Relaxed structures from a DFT study of these cases:
- solid Ru(tmeda)(acac)2; molecular crystal, 2 formula units per primitive cell
- gaseous Ru(tmeda)(acac)2; 2 formula units per primitive cell

They can include metastable forms, forms that only their symmetry keeps from distorting, and reference structures, such as a clean host or a free molecule. Many lattices were held, and may come from another functional.

The crystal (RuC16H30N2O4), relaxed in rev-vdW-DF2 with the lattice free:
{"group": "P-1", "cell": {"a": 7.809, "b": 9.839, "c": 12.962, "alpha": 75.61, "beta": 88.1, "gamma": 70.46}, "sites": [["C", "2i", 0.0022, 0.6966, 0.9974], ["C", "2i", 0.0128, 0.6746, 0.1948], ["C", "2i", 0.0342, 0.2983, 0.6181], ["C", "2i", 0.0724, 0.6198, 0.3032], ["C", "2i", 0.0898, 0.6177, 0.1079], ["C", "2i", 0.1242, 0.0511, 0.2763], ["C", "2i", 0.257, 0.1343, 0.2461], ["C", "2i", 0.2728, 0.5825, 0.7077], ["C", "2i", 0.3202, 0.6556, 0.5984], ["C", "2i", 0.3258, 0.9327, 0.9286], ["C", "2i", 0.3271, 0.8945, 0.6167], ["C", "2i", 0.3966, 0.4455, 0.8874], ["C", "2i", 0.3981, 0.082, 0.1802], ["C", "2i", 0.4555, 0.2384, 0.489], ["C", "2i", 0.4665, 0.8568, 0.8597], ["C", "2i", 0.4796, 0.6565, 0.2593], ["H", "2i", 0.001, 0.8918, 0.7762], ["H", "2i", 0.0322, 0.7775, 0.3989], ["H", "2i", 0.0395, 0.3764, 0.5417], ["H", "2i", 0.0586, 0.3724, 0.0341], ["H", "2i", 0.0851, 0.0504, 0.3589], ["H", "2i", 0.1056, 0.197, 0.0039], ["H", "2i", 0.1062, 0.7186, 0.9425], ["H", "2i", 0.11, 0.2273, 0.8241], ["H", "2i", 0.1738, 0.2299, 0.6498], ["H", "2i", 0.1794, 0.936, 0.2681], ["H", "2i", 0.182, 0.5191, 0.7008], ["H", "2i", 0.189, 0.9743, 0.8883], ["H", "2i", 0.1944, 0.7279, 0.5493], ["H", "2i", 0.1996, 0.6671, 0.7502], ["H", "2i", 0.2385, 0.9564, 0.5431], ["H", "2i", 0.243, 0.8856, 0.6856], ["H", "2i", 0.2991, 0.3842, 0.8967], ["H", "2i", 0.3202, 0.8531, 0.0043], ["H", "2i", 0.3379, 0.5474, 0.9144], ["H", "2i", 0.3539, 0.0268, 0.9466], ["H", "2i", 0.3551, 0.7256, 0.2092], ["H", "2i", 0.365, 0.1776, 0.4783], ["H", "2i", 0.3711, 0.3487, 0.4977], ["H", "2i", 0.3944, 0.5709, 0.5562], ["H", "2i", 0.4011, 0.9827, 0.1558], ["H", "2i", 0.4172, 0.955, 0.6284], ["H", "2i", 0.4221, 0.2826, 0.7504], ["H", "2i", 0.4424, 0.6338, 0.3426], ["H", "2i", 0.452, 0.8243, 0.4392], ["H", "2i", 0.4782, 0.6229, 0.0635], ["N", "2i", 0.4397, 0.7438, 0.6076], ["N", "2i", 0.4422, 0.4839, 0.7741], ["O", "2i", 0.2159, 0.5072, 0.3426], ["O", "2i", 0.2259, 0.2499, 0.2836], ["O", "2i", 0.2327, 0.5015, 0.1134], ["O", "2i", 0.4465, 0.7406, 0.8397], ["Ru", "2i", 0.3837, 0.3823, 0.2513]]}

A free molecule (16 C, 30 H, 2 N, 4 O and 1 Ru atoms), relaxed in rev-vdW-DF2:
53
pbc="F F F"
H 3.802 2.043 0.057
H -0.354 -2.764 -3.297
H 2.94 1.43 3.299
H 3.655 -0.095 2.748
H 4.354 1.461 2.204
H 2.811 1.663 -3.148
H 1.955 3.137 -2.67
H 3.623 2.849 -2.082
H -2.521 -0.142 -3.814
H -2.302 -1.89 -4.133
H -3.417 -1.331 -2.852
H 1.997 -3.963 -1.044
H 1.55 -3.931 -2.78
H 2.817 -2.84 -2.14
H -2.766 -2.582 1.588
H -1.709 -2.711 0.134
H -2.89 -1.39 0.24
H 0.176 -2.784 1.6
H -0.872 -2.574 3.052
H 0.504 -1.443 2.724
H -0.042 2.003 2.515
H 0.393 2.986 1.103
H -1.093 3.389 2.039
H -0.95 2.945 -0.873
H -2.325 1.824 -1.013
H -2.452 3.269 0.071
H -1.029 0.193 3.053
H -2.622 -0.602 2.945
H -2.842 1.745 2.189
H -3.059 0.661 0.788
O 1.364 0.278 1.482
O 0.913 1.138 -1.333
O -1.454 -0.259 -1.397
O 1.088 -1.556 -0.547
C 2.824 1.559 0.067
C -0.296 -2.088 -2.443
C 2.469 0.909 1.264
C 2.083 1.641 -1.128
C -1.336 -1.146 -2.329
C 0.824 -2.249 -1.603
C 3.419 0.935 2.438
C 2.663 2.371 -2.316
C -2.451 -1.138 -3.347
C 1.846 -3.314 -1.921
C -2.203 -2.013 0.823
C -0.288 -2.05 2.271
C -0.449 2.568 1.669
C -1.782 2.483 -0.326
C -1.802 -0.151 2.35
C -2.328 1.015 1.53
N -1.169 -1.17 1.467
N -1.221 1.67 0.779
Ru -0.047 0.01 0.044

A free molecule (16 C, 30 H, 2 N, 4 O and 1 Ru atoms), relaxed in rev-vdW-DF2:
53
pbc="F F F"
H 0.194 2.89 -3.195
H 3.409 0.234 2.631
H -3.08 2.657 -2.242
H -2.352 3.772 -1.072
H -1.852 3.836 -2.789
H 3.306 1.701 -2.58
H 2.64 0.491 -3.687
H 2.26 2.224 -3.935
H 3.575 -2.712 0.88
H 4.003 -1.971 2.452
H 2.601 -3.073 2.317
H 1.462 3.066 3.045
H 3.15 2.466 3.088
H 2.532 3.36 1.666
H -0.438 -2.214 2.294
H -1.695 -1.55 3.404
H -0.142 -0.677 3.131
H -1.416 1.272 2.59
H -2.971 0.379 2.785
H -2.583 1.249 1.245
H -2.622 -0.438 -1.815
H -1.231 -0.513 -2.916
H -2.327 -1.937 -2.774
H 0.606 -1.974 -2.464
H 0.674 -2.903 -0.946
H -0.496 -3.384 -2.242
H -3.148 -0.696 0.235
H -3.146 -1.933 1.521
H -2.552 -3.007 -0.629
H -1.118 -3.002 0.433
O -1.362 1.344 -0.689
O 1.342 0.322 -1.409
O 1.262 -1.431 0.705
O 0.732 1.476 1.084
C 0.116 2.133 -2.414
C 2.522 0.154 2
C -1.071 2.149 -1.656
C 1.225 1.275 -2.27
C 2.255 -1.122 1.471
C 1.8 1.347 1.796
C -2.141 3.167 -1.969
C 2.418 1.443 -3.18
C 3.169 -2.276 1.808
C 2.274 2.625 2.445
C -0.915 -1.298 2.659
C -2.171 0.663 2.075
C -1.852 -1.1 -2.226
C 0.008 -2.538 -1.736
C -2.503 -1.381 0.806
C -1.806 -2.354 -0.131
N -1.505 -0.544 1.53
N -0.99 -1.62 -1.139
Ru -0.054 -0.046 0.008
